Relaxed structures from a DFT study of these cases:
- an O vacancy with added 2 H near the interface of amorphous HfO2 on amorphous InGaZnO4
- an O vacancy near the interface of amorphous HfO2 on amorphous InGaZnO4

They can include metastable forms and reference structures, such as a clean host or a free molecule. Learned potentials proposed many of the starting structures, and made any amorphous part.

A periodic cell (Ga20H2Hf40In20O159Zn20, charge +4), relaxed in HSE06:
261
Lattice="11 0 0 0 11 0 0 0 26.3517" pbc="T T T"
O 7.936 1.058 0.059
O 6.079 8.399 0.119
In 1.733 9.303 0.274
O 4.365 5.725 0.428
O 5.23 0.069 0.484
Ga 0.839 4.316 0.741
O 3.452 8.273 0.672
O 10.345 5.56 0.789
Zn 5.229 2.014 1.027
In 9.592 2.071 0.96
O 0.204 7.921 1.141
O 7.697 9.772 1.514
Zn 6.962 7.451 1.602
O 7.196 5.397 1.652
In 4.862 9.547 1.829
In 1.9 1.016 1.938
In 9.713 9.471 1.895
O 0.753 10.26 1.884
O 0.779 2.824 2.017
O 1.824 5.358 2
Zn 7.278 0.572 2.067
O 3.647 2.142 2.228
Ga 9.017 5.474 2.168
In 3.643 6.578 2.201
O 8.766 7.402 2.326
O 6.614 2.384 2.401
Ga 0.677 6.775 2.522
O 9.251 3.65 2.624
O 9.25 0.862 2.71
O 5.347 7.717 2.796
O 3.232 10.441 2.822
Zn 2.923 3.769 2.907
Zn 6.207 4.192 2.857
O 2.027 7.811 3.156
O 5.87 10.812 3.405
O 4.525 4.835 3.458
O 10.463 5.899 3.62
Ga 1.676 9.612 3.564
Zn 4.274 0.936 3.709
Zn 8.175 2.427 3.839
In 0.104 3.83 3.805
O 10.286 9.23 3.953
O 1.231 0.574 4.11
In 9.073 7.538 4.514
In 10.201 0.313 4.596
O 1.992 4.013 4.642
O 7.606 5.927 4.593
In 5.78 7.103 4.755
Ga 6.851 10.307 4.842
O 3.703 6.714 4.984
O 7.253 8.572 5.013
O 6.832 3.175 5.093
O 10.208 2.575 5.167
O 8.197 0.557 5.274
O 3.763 1.723 5.413
O 2.109 9.429 5.414
In 3.732 4.672 5.539
Ga 7.236 4.733 5.937
Ga 3.004 7.979 6.049
In 2.05 0.572 6.073
Zn 5.495 2.054 6.055
O 5.981 0.003 6.337
O 5.587 5.459 6.402
O 9.875 7.452 6.468
O 10.972 10.688 6.509
Zn 0.349 8.756 6.686
O 4.72 8.377 6.756
Ga 10.636 2.946 6.907
Ga 7.767 0.88 7.09
O 0.018 4.69 7.339
O 1.772 7.392 7.271
O 8.296 4.842 7.452
Zn 1.713 5.538 7.539
Ga 4.882 10.057 7.459
O 1.025 1.861 7.589
Ga 9.728 6.028 7.559
O 6.49 2.141 7.736
O 3.235 4.405 7.683
O 3.166 10.683 7.72
O 9.216 2.082 7.761
Zn 5.426 6.857 7.781
O 8.457 10.54 8.159
In 10.414 0.317 8.445
O 7.053 7.164 8.76
In 7.834 3.363 8.924
O 0.638 9.489 8.85
Zn 2.195 2.153 9.035
O 5.744 10.278 9.051
In 7.538 9.062 9.218
Ga 4.252 4.441 9.322
O 10.26 6.606 9.302
Ga 2.419 9.916 9.252
Zn 5.568 1.247 9.381
O 4.375 6.335 9.365
O 4.016 2.603 9.629
Ga 10.913 8.258 10.012
O 6.096 4.386 10.073
O 3.663 8.841 10.078
O 2.236 0.402 10.268
O 7.216 1.862 10.261
O 10.089 0.93 10.409
O 9.119 3.903 10.511
In 6.283 6.477 10.637
O 9.297 9.001 10.553
Ga 9.538 5.664 10.717
Ga 3.224 7.118 10.721
O 1.509 2.644 10.875
O 2.866 5.178 11.021
O 1.394 7.797 11.052
O 6.528 8.711 11.146
Ga 4.96 9.777 11.147
In 8.309 0.525 11.301
O 5.161 0.596 11.322
Zn 0.675 0.698 11.477
In 3.448 1.683 11.55
Zn 6.377 3.052 11.631
Ga 1.393 4.259 11.565
O 8.155 6.421 11.565
O 10.898 5.216 11.928
O 4.626 6.634 12.102
In 9.58 3.167 12.428
In 8.463 8.4 12.404
O 0.477 10.082 12.548
O 4.615 3.44 12.598
O 4.205 9.358 12.796
O 7.764 2.199 12.863
Ga 3.523 5.269 12.944
Ga 1.13 8.421 12.893
O 8.176 10.514 13.039
O 10.927 1.793 13.203
O 10.415 7.626 13.3
O 2.774 1.059 13.396
O 1.86 4.088 13.408
O 2.076 6.753 13.416
H 4.771 2.999 13.454
Zn 5.396 8.004 13.455
O 7.239 7.656 13.874
H 7.086 5.758 13.982
Hf 0.119 5.884 14.002
Zn 10.533 10.848 13.967
O 9.834 4.323 14.116
Zn 3.327 10.334 14.178
O 7.029 4.865 14.382
Hf 1.593 2.255 14.458
Hf 7.591 1.004 14.631
O 4.048 5.487 14.736
O 1.818 8.914 14.764
O 5.794 2.497 15.199
O 9.217 0.081 15.35
O 4.702 8.081 15.312
Hf 2.873 7.254 15.382
Zn 8.272 7.63 15.401
O 0.864 0.419 15.563
O 9.666 6.324 15.611
O 8.592 2.46 15.729
O 3.16 2.6 15.735
Hf 5.376 4.381 15.717
O 1.267 5.899 15.729
O 6.312 10.973 15.744
Hf 8.656 4.463 15.777
O 3.821 10.579 16.071
O 0.603 2.902 16.169
Hf 4.688 1.333 16.575
Hf 10.206 1.397 16.624
Hf 5.532 9.306 16.7
Hf 1.178 9.744 16.806
O 6.947 5.187 16.88
O 7.419 8.381 16.91
O 10.64 8.253 17.141
O 2.415 8.048 17.178
Hf 0.064 6.26 17.334
O 4.436 4.131 17.448
O 9.865 4.577 17.411
Hf 2.179 3.365 17.481
O 10.48 10.706 17.774
O 4.99 7.622 17.933
O 5.952 1.646 18.076
O 3.443 1.961 18.246
Hf 9.002 8.973 18.242
O 1.664 5.171 18.339
O 2.169 10.392 18.349
O 9.429 2.026 18.358
Hf 6.522 6.485 18.394
O 5.062 10.106 18.524
O 7.953 10.595 18.662
O 1.043 2.42 18.828
Hf 3.45 8.668 19.083
O 8.16 7.31 19.19
Hf 5.163 3.211 19.268
Hf 10.195 3.711 19.323
O 10.559 6.139 19.322
Hf 9.661 0.494 19.743
O 5.72 5.282 19.654
Hf 2.538 0.882 19.798
O 1.625 7.922 19.762
Hf 6.347 0.362 19.854
O 9.968 9.245 19.966
O 6.826 2.543 20.241
O 8.617 4.667 20.181
Hf 1.38 5.936 20.342
O 4.564 1.369 20.423
O 0.553 0.271 20.634
O 4.245 7.626 20.626
O 3.034 10.029 20.646
O 9.769 2.291 20.807
O 4.048 3.869 20.807
O 0.469 4.187 20.871
Hf 9.242 6.495 20.933
O 8.128 0.273 21.049
Hf 0.729 9.225 21.148
O 6.035 9.919 21.429
O 2.297 2.027 21.501
Hf 4.628 5.74 21.645
O 0.114 7.047 21.702
Hf 7.695 3.577 21.753
O 8.03 7.773 21.872
Hf 0.423 2.304 22.001
O 2.528 5.99 21.966
O 6.533 5.235 22.171
Hf 4.213 9.255 22.292
Hf 4.17 2.378 22.393
Hf 7.944 9.744 22.408
O 2.093 8.72 22.602
O 10.137 9.56 22.587
O 8.935 5.358 22.675
O 4.097 0.251 22.867
O 6.253 2.513 22.895
O 5.099 7.378 23.06
O 4.17 4.323 23.232
O 8.858 2.795 23.263
O 0.611 0.83 23.499
Hf 7.222 6.698 23.529
Hf 1.549 6.982 23.466
O 0.506 3.424 23.626
O 8.538 0.057 24.033
O 7.227 8.748 24.079
O 3.3 2.131 24.345
Hf 9.714 4.391 24.383
Hf 10.423 10.406 24.435
Hf 7.4 1.964 24.548
O 0.099 6.023 24.532
O 4.016 9.271 24.492
O 6.154 0.329 24.586
O 2.961 6.366 24.694
Hf 4.165 0.242 24.904
O 5.906 5.867 24.886
O 0.646 8.617 24.913
Hf 1.236 2.031 25.07
O 8.57 6.327 25.066
Hf 3.965 4.355 25.212
Hf 4.598 7.428 25.337
O 8.181 3.639 25.512
O 5.511 3.112 25.806
Hf 10.178 7.257 25.834
Hf 7.294 10.014 25.79
O 9.307 9.194 25.874
O 10.844 0.732 25.976
O 10.705 3.261 25.963
O 2.231 3.692 26.04
O 2.414 0.363 26.143
Zn 6.769 4.747 26.239

A periodic cell (Ga20H2Hf40In20O159Zn20, charge +2), relaxed in HSE06:
261
Lattice="11 0 0 0 11 0 0 0 26.3517" pbc="T T T"
O 7.951 1.074 0.042
O 6.077 8.411 0.107
In 1.725 9.313 0.248
O 4.329 5.758 0.416
O 5.226 0.082 0.481
Ga 0.816 4.306 0.713
O 3.448 8.297 0.661
O 10.343 5.566 0.795
Zn 5.221 2.021 1.028
In 9.629 2.045 0.965
O 0.202 7.931 1.105
O 7.708 9.793 1.492
O 7.191 5.397 1.633
Zn 6.96 7.449 1.583
In 4.857 9.561 1.82
In 1.903 1.005 1.944
In 9.716 9.476 1.881
O 0.748 10.265 1.864
Zn 7.277 0.59 2.045
O 0.727 2.786 1.967
O 1.815 5.342 1.964
O 3.643 2.127 2.229
Ga 9.002 5.483 2.181
In 3.63 6.607 2.198
O 8.771 7.42 2.297
O 6.607 2.4 2.398
Ga 0.662 6.759 2.47
O 9.241 3.655 2.632
O 9.248 0.87 2.717
O 5.354 7.735 2.779
O 3.223 10.421 2.837
Zn 2.95 3.78 2.853
Zn 6.215 4.213 2.889
O 2 7.808 3.109
O 4.513 4.879 3.43
O 5.878 10.822 3.393
O 10.462 5.906 3.598
Ga 1.647 9.595 3.577
Zn 4.262 0.915 3.727
Zn 8.152 2.435 3.841
In 0.103 3.827 3.781
O 10.309 9.255 3.931
O 1.24 0.571 4.105
O 7.632 5.948 4.509
In 9.102 7.555 4.5
In 10.214 0.342 4.612
O 2.001 3.981 4.55
In 5.787 7.148 4.748
Ga 6.857 10.329 4.837
O 3.678 6.798 4.946
O 7.285 8.598 4.983
O 6.81 3.224 5.079
O 10.258 2.616 5.204
O 8.203 0.595 5.26
O 3.78 1.665 5.432
O 2.064 9.399 5.433
In 3.656 4.785 5.487
Ga 7.278 4.791 5.901
In 2.042 0.577 6.091
Zn 5.499 2.075 6.082
Ga 2.997 7.981 6.126
O 6.004 0.001 6.339
O 5.638 5.569 6.324
O 9.95 7.482 6.424
O 10.971 10.743 6.52
O 4.745 8.407 6.734
Zn 0.384 8.799 6.734
Ga 10.707 3.036 6.938
Ga 7.804 0.886 7.087
O 8.442 4.847 7.323
O 1.825 7.429 7.405
O 3.312 4.442 7.514
O 0.145 4.741 7.461
Ga 9.834 6.066 7.532
Ga 4.89 10.078 7.468
O 1.06 1.892 7.619
O 6.547 2.117 7.736
O 3.164 10.673 7.713
O 9.269 2.123 7.756
Zn 5.503 6.912 7.764
Zn 1.811 5.607 8.09
O 8.493 10.591 8.194
In 10.435 0.42 8.493
O 7.154 7.237 8.696
In 7.919 3.391 8.894
O 0.594 9.597 8.856
Ga 4.481 4.407 8.961
Zn 2.257 2.181 9.057
O 5.764 10.282 9.058
O 4.466 6.314 9.34
O 10.247 6.765 9.284
In 7.543 9.116 9.269
Ga 2.397 9.947 9.264
Zn 5.648 1.29 9.435
O 4.1 2.65 9.521
O 6.259 4.518 9.468
O 3.631 8.794 9.981
O 2.198 5.497 10.121
Ga 10.847 8.412 10.054
O 2.288 0.444 10.277
O 7.226 2.011 10.384
O 10.107 1.073 10.491
O 9.214 4.013 10.452
In 6.333 6.408 10.499
Ga 3.108 7.082 10.594
O 9.236 9.185 10.613
Ga 9.688 5.744 10.703
O 1.616 2.734 10.868
O 1.315 8.004 11.083
Ga 4.903 9.729 11.094
O 6.42 8.566 11.174
O 5.175 0.529 11.285
In 8.324 0.599 11.388
Ga 1.501 4.428 11.406
Zn 0.763 0.795 11.503
O 8.308 6.604 11.532
In 3.575 1.791 11.559
Zn 6.472 3.106 11.889
H 6.661 4.843 11.931
O 10.954 5.226 11.984
O 4.334 6.437 12.017
In 9.702 3.204 12.35
O 4.647 3.408 12.433
In 8.491 8.564 12.522
O 0.382 10.2 12.574
O 4.07 9.279 12.698
O 7.943 2.166 12.947
Ga 1.074 8.54 12.917
Ga 3.833 4.943 13.044
Zn 7.623 5.58 13.128
O 8.026 10.525 13.091
O 0.082 1.974 13.231
O 2.113 4.125 13.195
O 2.793 1.01 13.331
O 10.315 7.75 13.325
Zn 5.197 7.863 13.298
O 1.867 6.89 13.472
O 9.379 4.652 13.837
O 7.129 7.515 13.794
Hf 10.989 6.024 14.034
Zn 10.719 0.031 14.092
Zn 3.342 10.315 14.138
Hf 1.791 2.353 14.377
O 6.855 4.798 14.664
Hf 7.668 1.054 14.763
O 4.038 5.452 14.803
H 7.257 7.59 14.753
O 1.769 9.026 14.786
O 4.687 8.049 15.193
Hf 2.816 7.257 15.313
O 9.364 0.229 15.399
O 5.952 2.323 15.376
O 1.015 0.573 15.621
O 8.771 2.581 15.708
O 3.389 2.691 15.698
O 1.271 5.9 15.713
O 9.724 6.244 15.673
Hf 5.298 4.199 15.777
Hf 8.545 4.561 15.836
O 6.424 10.865 15.832
O 0.757 3.116 15.963
O 3.864 10.527 16.002
Hf 4.754 1.19 16.632
Hf 5.564 9.189 16.641
Hf 10.385 1.613 16.7
Hf 1.163 9.769 16.785
O 7.322 8.188 16.916
O 6.882 4.97 17.089
O 2.41 8.064 17.125
O 10.671 8.249 17.158
Hf 0.046 6.23 17.292
Hf 2.241 3.417 17.411
O 9.873 4.5 17.44
O 4.352 4.184 17.572
O 10.53 10.768 17.739
O 4.911 7.571 17.909
O 5.967 1.639 18.14
Hf 8.921 8.875 18.095
O 3.398 1.931 18.237
O 1.694 5.166 18.331
Hf 6.501 6.476 18.349
O 2.21 10.348 18.335
O 9.29 1.983 18.355
O 5.061 10.116 18.441
O 0.834 2.406 18.465
O 7.938 10.509 18.614
Hf 3.446 8.632 19.019
O 8.155 7.265 19.173
Hf 5.166 3.237 19.28
Hf 10.145 3.648 19.3
O 10.554 6.106 19.315
Hf 9.668 0.41 19.645
O 5.705 5.327 19.718
O 1.641 7.883 19.743
Hf 6.362 0.342 19.808
Hf 2.608 0.782 19.795
O 9.955 9.178 19.873
O 8.616 4.647 20.216
O 6.823 2.564 20.272
Hf 1.365 5.887 20.293
O 4.585 1.354 20.425
O 0.591 0.207 20.57
O 4.251 7.629 20.625
O 3.124 10.001 20.607
O 9.818 2.185 20.762
O 4.042 3.856 20.816
O 0.508 4.095 20.798
Hf 9.224 6.497 20.886
O 8.127 0.226 20.986
Hf 0.67 9.169 21.078
O 2.297 1.996 21.433
O 6.029 9.902 21.419
Hf 4.622 5.752 21.613
O 0.095 7.017 21.682
Hf 7.656 3.602 21.762
O 2.514 5.972 21.932
O 8.006 7.764 21.856
Hf 0.426 2.255 21.96
O 6.506 5.231 22.21
Hf 4.217 9.229 22.261
Hf 4.162 2.369 22.378
Hf 7.925 9.733 22.366
O 2.073 8.714 22.548
O 10.118 9.542 22.544
O 8.916 5.375 22.675
O 4.094 0.243 22.853
O 6.236 2.501 22.917
O 5.092 7.38 23.057
O 8.873 2.778 23.206
O 4.151 4.312 23.23
Hf 1.542 6.98 23.414
O 0.627 0.799 23.474
Hf 7.216 6.7 23.527
O 0.495 3.397 23.589
O 8.539 0.058 23.997
O 7.223 8.753 24.066
O 3.275 2.113 24.321
Hf 9.712 4.384 24.333
Hf 10.425 10.386 24.39
Hf 7.436 1.934 24.505
O 0.097 6.015 24.509
O 3.993 9.271 24.482
O 6.154 0.325 24.585
O 2.948 6.381 24.666
Hf 4.16 0.239 24.884
O 5.896 5.882 24.893
O 0.641 8.618 24.881
Hf 1.226 2.023 25.042
O 8.562 6.339 25.066
Hf 3.944 4.373 25.2
Hf 4.583 7.436 25.328
O 8.144 3.655 25.42
O 5.461 3.146 25.836
Hf 10.176 7.252 25.808
O 9.305 9.192 25.842
Hf 7.298 10.009 25.772
O 10.836 0.717 25.937
O 10.676 3.259 25.932
O 2.209 3.687 26.015
O 2.412 0.365 26.134
Zn 6.757 4.731 26.227

A periodic cell (Ga20H2Hf40In20O159Zn20, charge +2), relaxed in HSE06:
261
Lattice="11 0 0 0 11 0 0 0 26.3517" pbc="T T T"
O 7.961 1.062 0.047
O 6.09 8.409 0.086
In 1.738 9.311 0.249
O 4.364 5.739 0.402
O 5.237 0.083 0.478
O 3.462 8.287 0.646
Ga 0.841 4.311 0.714
O 10.361 5.565 0.797
Zn 5.232 2.021 1.012
In 9.628 2.055 0.956
O 0.221 7.931 1.107
O 7.712 9.781 1.49
O 7.209 5.403 1.621
Zn 6.988 7.458 1.553
In 4.865 9.56 1.806
In 1.909 1.013 1.938
In 9.729 9.484 1.869
O 0.761 10.267 1.867
Zn 7.282 0.58 2.041
O 0.757 2.804 1.98
O 1.838 5.358 1.956
O 3.655 2.136 2.215
Ga 9.017 5.486 2.182
In 3.641 6.61 2.16
O 8.792 7.425 2.285
O 6.613 2.396 2.389
Ga 0.681 6.767 2.476
O 9.253 3.655 2.624
O 9.253 0.869 2.708
O 5.37 7.731 2.737
Zn 6.215 4.212 2.846
O 3.233 10.43 2.822
Zn 2.959 3.783 2.855
O 2.018 7.819 3.114
O 4.529 4.898 3.422
O 5.885 10.815 3.394
O 10.479 5.911 3.598
Ga 1.665 9.608 3.575
Zn 4.276 0.918 3.705
Zn 8.163 2.431 3.826
In 0.113 3.832 3.78
O 10.315 9.261 3.929
O 1.236 0.586 4.102
O 2.011 4.011 4.549
O 7.672 5.944 4.463
In 9.115 7.568 4.487
In 10.208 0.341 4.606
In 5.81 7.138 4.681
Ga 6.855 10.331 4.849
O 3.711 6.84 4.948
O 7.284 8.595 4.98
O 6.82 3.221 5.061
O 10.239 2.616 5.185
O 8.199 0.598 5.264
O 3.77 1.684 5.392
O 2.091 9.439 5.434
In 3.672 4.823 5.474
Ga 7.29 4.796 5.846
In 2.042 0.62 6.085
Zn 5.467 2.116 6.051
Ga 3.026 8.021 6.125
O 6.004 0.029 6.348
O 5.672 5.603 6.27
O 9.938 7.497 6.423
O 10.978 10.739 6.515
Zn 0.396 8.802 6.701
O 4.739 8.479 6.762
Ga 10.656 3.032 6.922
Ga 7.748 0.908 7.089
O 8.391 4.88 7.323
O 0.097 4.745 7.411
O 1.812 7.447 7.362
O 3.328 4.487 7.486
Ga 9.802 6.085 7.53
Ga 4.886 10.137 7.507
O 1.009 1.908 7.618
O 9.214 2.143 7.75
O 6.473 2.169 7.717
Zn 5.595 6.963 7.67
O 3.172 10.792 7.734
Zn 1.774 5.608 7.976
O 8.475 10.588 8.148
In 10.403 0.402 8.462
O 7.205 7.265 8.674
In 7.833 3.443 8.827
O 0.631 9.603 8.883
Ga 4.298 4.526 9.088
O 5.771 10.377 9.088
Zn 2.021 2.267 9.18
O 4.511 6.466 9.226
O 10.253 6.694 9.287
In 7.566 9.15 9.277
Ga 2.395 10.085 9.269
Zn 5.55 1.411 9.438
O 3.904 2.732 9.606
O 6.144 4.512 9.627
O 2.37 5.47 9.954
Ga 10.929 8.334 10.027
O 3.638 8.949 9.967
O 2.215 0.546 10.349
O 7.262 1.938 10.255
Ga 3.171 7.179 10.428
O 10.115 0.933 10.467
In 6.298 6.513 10.465
O 8.985 3.99 10.578
O 9.302 9.038 10.58
Ga 9.643 5.696 10.715
O 1.081 2.825 10.873
O 1.421 7.895 11.044
O 6.466 8.687 11.128
Ga 4.951 9.86 11.054
O 5.119 0.692 11.287
Ga 1.665 4.459 11.335
In 8.327 0.578 11.368
O 8.198 6.506 11.537
Zn 0.694 0.564 11.583
In 3.49 1.88 11.598
Zn 7.021 3.277 11.639
O 0.046 5.255 11.827
O 4.519 6.686 11.891
O 3.345 3.994 12.11
In 10.121 3.113 12.237
H 6.334 4.575 12.262
In 8.677 8.475 12.519
O 0.325 9.934 12.566
O 4.202 9.428 12.705
O 8.064 2.099 12.871
Ga 1.126 8.317 12.905
Ga 3.643 5.514 13.03
O 8.089 10.436 13.038
Zn 7.675 5.482 13.14
O 2.784 1.075 13.347
O 10.966 1.569 13.284
O 10.443 7.492 13.253
Zn 5.397 8.089 13.291
O 2.113 6.622 13.384
O 1.145 3.937 13.685
O 9.378 4.498 13.744
O 7.246 7.534 13.794
Hf 0.103 5.686 14.025
Zn 10.518 10.754 14.048
Zn 3.342 10.339 14.128
Hf 1.6 2.199 14.518
Hf 7.594 1.021 14.644
O 6.878 4.853 14.726
O 1.833 8.82 14.7
O 4.063 5.437 14.802
H 7.381 7.612 14.752
O 4.747 8.045 15.174
O 5.87 2.316 15.262
O 9.171 0.027 15.387
Hf 2.899 7.218 15.41
O 0.862 0.341 15.573
O 9.788 6.066 15.613
O 8.679 2.452 15.697
O 3.278 2.607 15.735
O 6.317 10.846 15.727
Hf 5.303 4.182 15.776
Hf 8.557 4.46 15.831
O 1.339 5.883 15.758
O 3.741 10.503 16.022
O 0.657 2.803 16.278
Hf 4.716 1.156 16.594
Hf 10.204 1.338 16.619
Hf 5.608 9.157 16.648
Hf 1.194 9.686 16.809
O 7.364 8.192 16.91
O 6.893 4.882 17.121
O 10.692 8.166 17.136
O 2.488 8.058 17.166
Hf 0.028 6.149 17.28
Hf 2.249 3.31 17.522
O 9.81 4.479 17.493
O 4.335 4.142 17.559
O 10.485 10.625 17.75
O 4.951 7.539 17.904
O 5.991 1.618 18.082
Hf 8.971 8.868 18.108
O 3.473 1.841 18.218
Hf 6.543 6.437 18.342
O 9.472 1.935 18.367
O 1.643 5.09 18.356
O 5.078 10.096 18.427
O 2.158 10.343 18.368
O 7.962 10.506 18.621
O 1.125 2.38 18.93
Hf 3.487 8.65 19.053
O 8.183 7.243 19.17
Hf 5.211 3.21 19.26
Hf 10.23 3.63 19.33
O 10.58 6.118 19.317
Hf 9.689 0.379 19.713
O 5.728 5.31 19.707
O 1.677 7.873 19.75
Hf 6.374 0.335 19.798
Hf 2.56 0.85 19.794
O 9.973 9.158 19.903
O 6.868 2.535 20.24
O 8.669 4.621 20.21
Hf 1.386 5.888 20.303
O 4.605 1.356 20.414
O 0.578 0.195 20.628
O 4.286 7.632 20.625
O 3.1 10.006 20.624
O 9.808 2.197 20.793
O 4.069 3.839 20.792
O 0.477 4.155 20.903
Hf 9.258 6.477 20.885
O 8.136 0.223 21.003
Hf 0.723 9.158 21.091
O 6.048 9.892 21.403
O 2.327 1.975 21.517
Hf 4.656 5.731 21.605
Hf 7.713 3.568 21.746
O 0.126 7.023 21.691
O 8.031 7.747 21.849
O 2.552 5.971 21.931
Hf 0.446 2.27 21.978
O 6.545 5.206 22.188
Hf 4.234 9.233 22.257
Hf 4.195 2.357 22.371
Hf 7.948 9.711 22.37
O 2.099 8.701 22.57
O 10.133 9.536 22.556
O 8.943 5.359 22.679
O 4.131 0.238 22.854
O 6.279 2.487 22.899
O 5.12 7.366 23.05
O 8.901 2.77 23.229
O 4.185 4.301 23.215
Hf 1.566 6.962 23.417
O 0.635 0.803 23.491
Hf 7.245 6.678 23.512
O 0.525 3.395 23.614
O 8.552 0.047 24.007
O 7.25 8.736 24.061
O 3.314 2.112 24.336
Hf 9.738 4.378 24.345
Hf 10.441 10.386 24.394
Hf 7.447 1.935 24.513
O 0.122 6.008 24.52
O 4.019 9.262 24.474
O 6.173 0.318 24.585
O 2.975 6.358 24.663
Hf 4.181 0.231 24.883
O 5.922 5.864 24.876
O 0.656 8.613 24.885
Hf 1.25 2.016 25.054
O 8.584 6.327 25.065
Hf 3.971 4.353 25.187
Hf 4.61 7.422 25.304
O 8.184 3.637 25.451
O 5.506 3.132 25.814
Hf 10.195 7.247 25.812
Hf 7.319 10.004 25.764
O 10.707 3.256 25.944
O 9.324 9.189 25.853
O 10.852 0.717 25.953
O 2.239 3.682 26.023
O 2.429 0.356 26.133
Zn 6.787 4.731 26.215
